Relaxed point defects in CdIn2GeN4 (I-42m)

Each is one defect in a periodic cell, named by the atoms that it adds and removes. Nearby atoms may have rearranged, and its site needn't be the most stable one. Unless it was free, the lattice is the bulk crystal's, which may come from another functional.

Cr in place of one Cd atom (Cd7CrGe8In16N32, charge +4), loosely relaxed in HSE06:
64
Lattice="-9.9397 0 0 0 -9.9397 0 -4.9699 -4.9699 9.2714" pbc="T T T"
Cd -9.939 -4.973 0.001
Cd -4.966 -0.001 0
Ge -7.482 -7.485 0.086
Ge -2.453 -2.455 0.084
N -1.09 -8.848 0.897
N -8.874 -1.064 0.878
N -6.396 -8.574 1.1
N -3.467 -6.472 1.09
N -8.573 -6.405 1.1
N -6.469 -3.47 1.094
N -1.366 -3.542 1.1
N -3.535 -1.367 1.1
In -4.948 -7.478 2.302
In -7.478 -4.954 2.302
In -2.461 -4.991 2.302
In -4.985 -2.461 2.302
In -2.461 -10 2.379
In -7.472 -9.868 2.388
In -9.878 -7.478 2.38
In -10.01 -2.467 2.386
N -6.066 -11 3.517
N -3.864 -8.878 3.517
N -11.002 -6.075 3.516
N -6.046 -6.05 3.457
N -8.879 -3.873 3.517
N -3.89 -3.894 3.458
N -11.012 -11.013 3.612
N -8.866 -8.867 3.614
Ge -4.971 -4.97 4.549
Cd -7.486 -12.393 4.632
Ge -4.967 -9.939 4.631
Cd -12.396 -7.483 4.634
Cd -7.425 -7.423 4.643
Ge -9.941 -4.973 4.631
Cd -2.516 -2.514 4.643
Ge -9.94 -9.94 4.719
N -3.907 -11.037 5.75
N -6.027 -8.838 5.745
N -8.842 -6.032 5.749
N -3.899 -6.042 5.658
N -11.042 -3.912 5.746
N -6.043 -3.898 5.652
N -8.863 -11.016 5.811
N -11.017 -8.862 5.811
In -5.037 -12.444 6.881
In -4.91 -7.432 6.888
In -12.447 -5.032 6.886
In -7.435 -4.906 6.883
In -9.96 -12.45 6.962
In -12.448 -9.958 6.965
In -7.43 -9.918 6.962
In -9.92 -7.431 6.964
N -8.511 -13.543 8.162
N -11.439 -11.44 8.176
N -6.337 -11.368 8.162
N -13.543 -8.509 8.167
N -8.44 -8.44 8.177
N -11.371 -6.337 8.168
N -13.82 -13.815 8.368
N -6.062 -6.057 8.373
Ge -7.428 -12.452 9.176
Ge -12.445 -7.436 9.177
Cr -4.972 -14.902 9.261
Cd -9.935 -9.943 9.265

Cr in place of one Cd atom (Cd7CrGe8In16N32, charge +3, atomic moments summing to 0.9 μB), loosely relaxed in HSE06:
64
Lattice="-9.9397 0 0 0 -9.9397 0 -4.9699 -4.9699 9.2714" pbc="T T T"
Cd -9.934 -4.975 0.005
Cd -4.963 -4.975 0.001
Cr -9.937 -0.003 0.001
Cd -4.963 -0.003 0.005
Ge -7.501 -7.506 0.073
Ge -2.432 -2.437 0.073
N -1.151 -8.787 0.9
N -8.79 -1.149 0.891
N -6.395 -8.573 1.109
N -3.463 -6.473 1.092
N -8.565 -6.406 1.113
N -6.467 -3.47 1.085
N -1.365 -3.543 1.108
N -3.532 -1.373 1.112
In -4.949 -7.48 2.302
In -7.469 -4.956 2.3
In -2.455 -4.989 2.304
In -4.982 -2.467 2.301
In -2.453 -9.981 2.369
In -7.473 -9.901 2.372
In -9.897 -7.485 2.369
In -9.977 -2.465 2.371
N -6.061 -11.01 3.526
N -3.859 -8.874 3.525
N -11.002 -6.078 3.527
N -6.041 -6.052 3.466
N -8.866 -3.876 3.525
N -3.884 -3.895 3.466
N -11.003 -11.014 3.596
N -8.863 -8.874 3.597
Ge -4.964 -9.94 4.632
Cd -7.43 -7.436 4.631
Ge -9.936 -4.972 4.633
Ge -4.966 -4.969 4.558
Cd -2.5 -2.507 4.632
Cd -7.47 -12.407 4.652
Ge -9.937 -9.94 4.707
Cd -12.401 -7.476 4.656
N -3.899 -11.036 5.747
N -6.027 -8.842 5.748
N -8.841 -6.038 5.746
N -3.901 -6.037 5.678
N -11.035 -3.91 5.749
N -6.032 -3.905 5.677
N -8.861 -11.016 5.805
N -11.01 -8.868 5.808
In -5.003 -12.451 6.904
In -4.926 -7.431 6.907
In -12.448 -5.01 6.908
In -7.427 -4.933 6.904
In -9.947 -12.451 6.971
In -12.442 -9.956 6.975
In -7.426 -9.929 6.971
In -9.921 -7.435 6.974
N -8.505 -13.546 8.162
N -11.43 -11.442 8.182
N -6.331 -11.372 8.161
N -13.537 -8.513 8.163
N -8.437 -8.447 8.183
N -11.364 -6.339 8.162
N -13.752 -13.76 8.375
N -6.119 -6.126 8.373
Ge -7.4 -12.476 9.195
Ge -12.472 -7.404 9.192

Cr in place of one Cd atom (Cd7CrGe8In16N32, charge +2, atomic moments summing to 1.8 μB), loosely relaxed in HSE06:
64
Lattice="-9.9397 0 0 0 -9.9397 0 -4.9699 -4.9699 9.2714" pbc="T T T"
Cd -4.968 -9.94 0.002
Cd 0 -4.971 0.001
Ge -7.506 -7.504 0.053
Ge -2.435 -2.434 0.051
N -1.201 -8.738 0.938
N -8.743 -1.197 0.935
N -6.393 -8.558 1.105
N -3.482 -6.458 1.091
N -8.558 -6.395 1.107
N -6.459 -3.48 1.088
N -1.382 -3.547 1.104
N -3.544 -1.382 1.106
In -2.459 -9.964 2.341
In -7.48 -9.913 2.342
In -9.916 -7.481 2.342
In -4.958 -7.473 2.302
In -7.472 -4.959 2.3
In -2.465 -4.981 2.303
In -9.966 -2.461 2.341
In -4.98 -2.467 2.3
N -6.067 -11.007 3.521
N -3.868 -8.873 3.521
N -11.006 -6.071 3.521
N -6.044 -6.047 3.479
N -8.872 -3.873 3.522
N -3.891 -3.894 3.479
N -11.01 -11.013 3.576
N -8.867 -8.869 3.578
Ge -4.971 -9.938 4.628
Cd -7.441 -7.44 4.623
Ge -9.941 -4.969 4.629
Ge -4.97 -4.968 4.576
Cd -2.498 -2.498 4.625
Cd -7.468 -12.411 4.651
Ge -9.942 -9.939 4.685
Cd -12.411 -7.468 4.651
N -3.905 -11.032 5.742
N -6.033 -8.841 5.743
N -8.845 -6.034 5.743
N -3.9 -6.039 5.689
N -11.037 -3.906 5.744
N -6.038 -3.901 5.69
N -8.866 -11.013 5.787
N -11.014 -8.865 5.788
In -4.993 -12.447 6.923
In -4.945 -7.429 6.925
In -12.45 -4.994 6.925
In -7.431 -4.945 6.924
In -9.949 -12.443 6.965
In -12.444 -9.948 6.966
In -7.435 -9.93 6.964
In -9.932 -7.435 6.966
N -8.517 -13.531 8.159
N -11.425 -11.425 8.176
N -6.348 -11.363 8.16
N -13.531 -8.517 8.161
N -8.454 -8.455 8.174
N -11.362 -6.348 8.161
N -13.71 -13.711 8.327
N -6.168 -6.17 8.327
Ge -7.406 -12.474 9.21
Ge -12.478 -7.401 9.209
Cd -9.938 -9.941 9.269
Cr -4.97 -4.969 9.267

Cr in place of one Cd atom (Cd7CrGe8In16N32, charge +1, atomic moments summing to 2.6 μB), relaxed in HSE06:
64
Lattice="-9.9397 0 0 0 -9.9397 0 -4.9699 -4.9699 9.2714" pbc="T T T"
Ge -7.497 -7.494 0.032
Ge -2.446 -2.441 0.031
Cr -9.947 -9.933 0.055
N -1.303 -8.637 0.939
N -8.64 -1.301 0.948
N -6.387 -8.545 1.105
N -8.545 -6.387 1.108
N -3.527 -6.411 1.09
N -1.395 -3.552 1.104
N -6.41 -3.529 1.085
N -3.553 -1.395 1.107
In -7.47 -9.945 2.31
In -2.467 -9.937 2.31
In -9.943 -7.473 2.31
In -4.966 -7.463 2.309
In -7.46 -4.965 2.309
In -2.476 -4.973 2.309
In -9.936 -2.47 2.31
In -4.975 -2.478 2.309
N -11.009 -11.012 3.536
N -6.061 -11.011 3.526
N -8.866 -8.87 3.536
N -3.872 -8.868 3.523
N -11.01 -6.067 3.522
N -6.043 -6.047 3.506
N -8.867 -3.879 3.525
N -3.892 -3.895 3.506
Ge -9.942 -9.937 4.647
Ge -4.97 -9.937 4.63
Cd -7.448 -7.45 4.621
Ge -9.942 -4.97 4.629
Ge -4.971 -4.968 4.606
Cd -2.489 -2.49 4.621
Cd -7.457 -12.422 4.657
Cd -12.421 -7.458 4.658
N -3.908 -11.036 5.74
N -6.028 -8.838 5.743
N -8.843 -6.032 5.739
N -3.9 -6.039 5.718
N -11.041 -3.912 5.742
N -6.039 -3.901 5.72
N -8.871 -11.009 5.758
N -11.009 -8.87 5.762
In -9.952 -12.44 6.95
In -7.44 -9.927 6.95
In -4.978 -12.453 6.963
In -12.44 -9.95 6.954
In -9.928 -7.439 6.953
In -4.958 -7.423 6.967
In -12.456 -4.979 6.968
In -7.428 -4.961 6.963
N -8.533 -13.511 8.155
N -11.41 -11.412 8.161
N -6.368 -11.346 8.155
N -13.509 -8.533 8.159
N -8.468 -8.47 8.161
N -11.345 -6.369 8.158
N -13.665 -13.663 8.325
N -6.216 -6.215 8.324
Ge -7.441 -12.438 9.225
Ge -12.445 -7.433 9.231
Cd -9.939 -9.94 9.267
Cd -4.969 -9.94 9.269
Cd -9.939 -4.97 9.269

Cr in place of one Cd atom (Cd7CrGe8In16N32, atomic moments summing to 3.3 μB), relaxed in HSE06:
64
Lattice="-9.9397 0 0 0 -9.9397 0 -4.9699 -4.9699 9.2714" pbc="T T T"
Cd -4.968 -9.939 0.003
Ge -7.46 -7.457 0.019
Cd -9.94 -4.97 0.003
Cd -4.969 -4.97 0.001
Ge -2.483 -2.479 0.02
N -1.349 -8.59 0.961
N -8.588 -1.351 0.969
N -6.37 -8.526 1.109
N -8.526 -6.369 1.111
N -3.543 -6.396 1.102
N -1.414 -3.57 1.11
N -6.394 -3.545 1.099
N -3.57 -1.414 1.112
In -7.48 -9.948 2.275
In -2.459 -9.931 2.275
In -9.948 -7.48 2.275
In -4.961 -7.461 2.325
In -7.459 -4.961 2.325
In -2.479 -4.978 2.325
In -9.931 -2.46 2.275
In -4.979 -2.48 2.326
N -11.013 -11.014 3.517
N -6.068 -11.005 3.527
N -8.864 -8.866 3.517
N -3.87 -8.876 3.525
N -11.003 -6.07 3.525
N -6.041 -6.044 3.528
N -8.874 -3.872 3.527
N -3.896 -3.898 3.529
Ge -9.942 -9.936 4.621
Ge -4.971 -9.938 4.63
Cd -7.456 -7.456 4.619
Ge -9.942 -4.969 4.63
Ge -4.971 -4.969 4.636
Cd -2.482 -2.483 4.619
Cd -7.453 -12.426 4.657
Cd -12.425 -7.454 4.655
N -8.871 -11.008 5.734
N -3.907 -11.034 5.739
N -11.01 -8.87 5.737
N -6.03 -8.841 5.742
N -8.845 -6.032 5.739
N -3.898 -6.042 5.746
N -11.038 -3.909 5.741
N -6.04 -3.899 5.747
In -9.948 -12.429 6.94
In -12.429 -9.947 6.943
In -7.451 -9.93 6.94
In -9.932 -7.45 6.942
In -4.964 -12.447 6.989
In -4.975 -7.429 6.993
In -12.449 -4.965 6.992
In -7.431 -4.976 6.989
N -8.542 -13.498 8.154
N -11.361 -11.364 8.165
N -6.381 -11.336 8.155
N -13.498 -8.545 8.157
N -8.515 -8.517 8.165
N -11.334 -6.382 8.158
N -13.559 -13.56 8.295
N -6.319 -6.32 8.297
Ge -7.454 -12.425 9.24
Ge -12.43 -7.45 9.243
Cr -4.977 -14.902 9.269
